Relaxed point defects in SnMgP2 (I-42d)

Each is one defect in a periodic cell, named by the atoms that it adds and removes. Nearby atoms may have rearranged, and its site needn't be the most stable one. Unless it was free, the lattice is the bulk crystal's, which may come from another functional.

Li in place of one Mg atom (LiMg11P24Sn12, charge +1), relaxed in r2SCAN:
48
Lattice="2.9503 -8.8509 -5.7478 2.9503 8.8509 -5.7478 8.8509 -2.9503 5.7478" pbc="T T T"
Sn 5.998 -2.966 -8.601
Mg 8.91 -0.087 -8.595
P 4.379 -4.33 -7.206
P 7.495 -1.574 -7.163
P 4.227 0.686 -6.36
Mg 5.888 -5.841 -5.83
Sn 8.992 -2.998 -5.76
Li 6.432 -0.026 -5.719
Mg 11.784 -0.003 -5.725
Mg 5.868 5.852 -5.73
Sn 2.905 2.727 -5.527
P 4.172 -0.919 -4.773
P 7.347 -4.353 -4.397
P 4.468 -7.452 -4.341
P 13.352 -4.446 -4.257
P 7.494 1.535 -4.299
P 4.42 4.33 -4.289
P 10.391 -1.5 -4.235
Sn 3.332 -5.646 -3.167
Mg 5.932 -2.659 -3.155
Sn 8.721 -5.898 -2.956
Sn 8.93 0.05 -2.882
Sn 8.874 5.852 -2.876
Mg 11.829 -3.035 -2.758
Sn 2.763 0.111 -2.848
Mg 5.955 2.917 -2.849
Mg 11.834 2.907 -2.841
P 10.138 -4.429 -1.539
P 4.538 -4.299 -1.51
P 7.338 -1.38 -1.524
P 4.374 1.457 -1.461
P 10.273 -10.357 -1.401
P 7.362 -7.363 -1.447
P 1.473 -1.48 -1.41
P 10.512 1.303 -1.377
P 7.49 4.349 -1.413
Sn 11.706 -5.771 -0.171
Sn 5.972 -5.862 -0.002
Mg 8.769 -2.892 -0.043
Sn 5.848 -0.01 -0.031
Mg 8.984 2.859 0.018
Sn 11.751 5.88 -0.019
P 10.419 -7.328 1.385
P 7.431 -4.426 1.449
P 4.465 -1.54 1.419
P 7.267 1.519 1.378
P 10.064 -1.41 1.587
Mg 8.666 0.134 2.965

Li in place of one Mg atom (LiMg23P48Sn24, charge -1), relaxed in r2SCAN:
96
Lattice="-8.8509 -8.8509 -5.7478 8.8509 -8.8509 -5.7478 5.9006 -5.9006 11.4955" pbc="T T T"
P 1.455 -16.223 -10.05
Sn -0.028 -14.774 -8.598
P 1.477 -13.306 -7.192
P -1.435 -16.238 -7.145
Sn 2.932 -20.625 -5.779
Li 0.009 -17.704 -5.76
Sn 2.922 -14.771 -5.72
Mg 0.006 -11.811 -5.75
Mg 5.907 -11.796 -5.744
Sn 8.849 -8.848 -5.728
P 1.457 -16.266 -4.362
P 4.404 -19.187 -4.311
P -1.502 -13.282 -4.319
P 4.409 -13.277 -4.325
P -4.408 -10.317 -4.304
P 1.498 -10.323 -4.315
P 7.4 -10.33 -4.303
P -1.497 -7.374 -4.315
P 4.414 -7.383 -4.306
Sn 2.926 -17.679 -2.917
Mg 0.013 -14.78 -2.909
Mg 5.897 -14.747 -2.873
Sn -2.957 -11.818 -2.88
Sn 2.961 -11.805 -2.882
Mg -0.001 -8.852 -2.876
Sn -2.957 -5.904 -2.871
Sn 2.963 -5.893 -2.876
Sn 8.874 -11.776 -2.84
Mg -5.926 -8.865 -2.842
Mg 5.928 -8.838 -2.845
P 1.485 -19.158 -1.451
P 4.422 -16.26 -1.452
P 1.471 -13.259 -1.453
P -4.425 -13.262 -1.428
P 7.375 -13.256 -1.443
P -1.483 -10.352 -1.446
P 4.422 -10.356 -1.441
P 10.289 -10.314 -1.397
P 1.48 -7.352 -1.445
P -4.43 -7.344 -1.435
P -1.475 -4.45 -1.439
P 4.425 -4.441 -1.428
Mg 2.95 -20.648 -0.003
Sn 5.894 -17.698 -0.002
Mg 2.952 -14.756 -0.016
Mg 8.849 -14.744 -0.002
Sn -0.002 -11.807 -0.012
Sn 5.929 -11.779 0.013
Mg -2.962 -8.855 -0.003
Mg 2.959 -8.85 -0.003
Sn 0.005 -5.901 0.002
Sn 5.92 -5.931 -0.025
Mg 2.947 -2.95 0.009
P 4.451 -19.175 1.435
P 1.452 -16.231 1.427
P 7.353 -16.225 1.437
P -1.455 -13.278 1.434
P 4.443 -13.273 1.42
P 10.358 -13.274 1.427
P 1.454 -10.333 1.43
P 7.391 -10.295 1.387
P -1.459 -7.377 1.432
P 4.446 -7.372 1.439
P 1.444 -4.425 1.442
Mg 8.841 -11.776 2.837
Sn 5.928 -8.876 2.832
Mg 2.949 -17.704 2.871
Mg 8.846 -17.702 2.88
Sn -0.003 -14.759 2.869
Sn 5.894 -14.742 2.866
Sn 11.798 -14.743 2.869
Mg -2.953 -11.802 2.872
Mg 2.954 -11.805 2.874
Sn -0.002 -8.853 2.868
Mg 2.954 -5.9 2.869
P -1.48 -16.202 4.316
P 4.429 -16.206 4.312
P 10.332 -16.204 4.308
P 1.465 -13.297 4.308
P 7.385 -13.294 4.297
P 13.279 -13.302 4.313
P -1.474 -10.304 4.311
P 4.43 -10.297 4.301
P 1.471 -7.398 4.307
P 7.37 -7.401 4.298
Sn 2.945 -14.752 5.746
Sn 8.856 -14.747 5.745
Mg 5.901 -11.801 5.736
Sn 2.95 -8.856 5.74
Sn 8.853 -8.854 5.723
Mg 5.904 -5.911 5.741
Mg -0.006 -11.802 5.757
P 1.496 -10.321 7.186
P 7.399 -10.325 7.177
P 4.398 -7.379 7.183
Mg 5.901 -8.851 8.62

Li in place of one Mg atom (LiMg23P48Sn24, atomic moments summing to 0.5 μB), relaxed in r2SCAN:
96
Lattice="-8.8509 -8.8509 -5.7478 8.8509 -8.8509 -5.7478 5.9006 -5.9006 11.4955" pbc="T T T"
P 1.447 -16.223 -10.043
Sn -0.014 -14.759 -8.591
P 1.479 -13.29 -7.185
P -1.459 -16.213 -7.128
Li 0.006 -17.703 -5.741
Sn 2.947 -14.75 -5.741
Mg 0 -11.802 -5.745
Mg 5.908 -11.797 -5.744
Sn -2.958 -8.851 -5.733
Sn 8.849 -8.852 -5.732
Sn 2.959 -8.846 -5.746
P 1.482 -16.241 -4.361
P 4.407 -19.188 -4.311
P -1.5 -13.275 -4.313
P 4.41 -13.27 -4.312
P -4.418 -10.321 -4.293
P 1.5 -10.32 -4.311
P 7.402 -10.33 -4.294
P -1.495 -7.374 -4.308
P 4.417 -7.373 -4.293
Sn 2.936 -17.696 -2.908
Mg -0.002 -14.776 -2.901
Mg 5.899 -14.751 -2.871
Sn -2.955 -11.807 -2.873
Sn 2.954 -11.803 -2.877
Mg 0 -8.851 -2.867
Sn -2.947 -5.897 -2.866
Sn 2.948 -5.895 -2.866
Sn 8.865 -11.789 -2.835
Mg -5.924 -8.854 -2.836
Mg 5.921 -8.859 -2.838
P 1.473 -13.263 -1.451
P 1.477 -19.156 -1.446
P 4.416 -16.251 -1.447
P -4.412 -13.267 -1.434
P 7.369 -13.257 -1.433
P -1.476 -10.356 -1.438
P 4.42 -10.356 -1.427
P 10.301 -10.327 -1.379
P -4.42 -7.351 -1.432
P 1.475 -7.352 -1.43
P -1.471 -4.446 -1.432
P 4.411 -4.432 -1.435
Mg 2.953 -20.651 0
Sn 5.891 -17.704 -0.002
Mg 2.943 -14.759 -0.006
Mg 8.849 -14.749 0.002
Sn -5.897 -11.798 -0.021
Sn -0.002 -11.811 -0.003
Sn 5.905 -11.806 0.018
Mg -2.951 -8.856 0.004
Mg 2.951 -8.851 0.008
Sn 0.001 -5.897 0.013
Sn 5.891 -5.897 -0.007
Mg 2.939 -2.949 0.018
P 4.443 -19.174 1.445
P 1.448 -16.228 1.44
P 7.346 -16.223 1.436
P -1.454 -13.281 1.441
P 4.433 -13.285 1.44
P 10.356 -13.275 1.432
P 1.449 -10.333 1.437
P 7.367 -10.296 1.385
P -1.455 -7.379 1.44
P 4.442 -7.368 1.441
P 1.449 -4.426 1.455
Mg 8.849 -11.781 2.838
Sn 5.913 -8.862 2.847
Mg 2.948 -17.698 2.88
Mg 8.848 -17.699 2.873
Sn -0.001 -14.753 2.883
Sn 5.896 -14.748 2.877
Sn 11.807 -14.748 2.872
Mg -2.949 -11.803 2.877
Mg 2.946 -11.803 2.881
Sn -0.002 -8.854 2.878
Mg 2.951 -5.901 2.882
P -1.477 -16.204 4.32
P 4.424 -16.199 4.321
P 10.331 -16.2 4.311
P 1.47 -13.298 4.322
P 7.383 -13.287 4.303
P 13.28 -13.299 4.316
P -1.475 -10.308 4.318
P 4.43 -10.305 4.306
P 1.472 -7.4 4.314
P 7.37 -7.401 4.304
Mg 5.903 -11.799 5.747
Sn 2.955 -8.851 5.745
Sn 8.852 -8.851 5.737
Mg -0.003 -11.8 5.764
Mg 5.905 -5.911 5.751
P 1.503 -10.323 7.189
P 7.4 -10.322 7.182
P 4.406 -7.382 7.189
Mg 5.904 -8.852 8.628
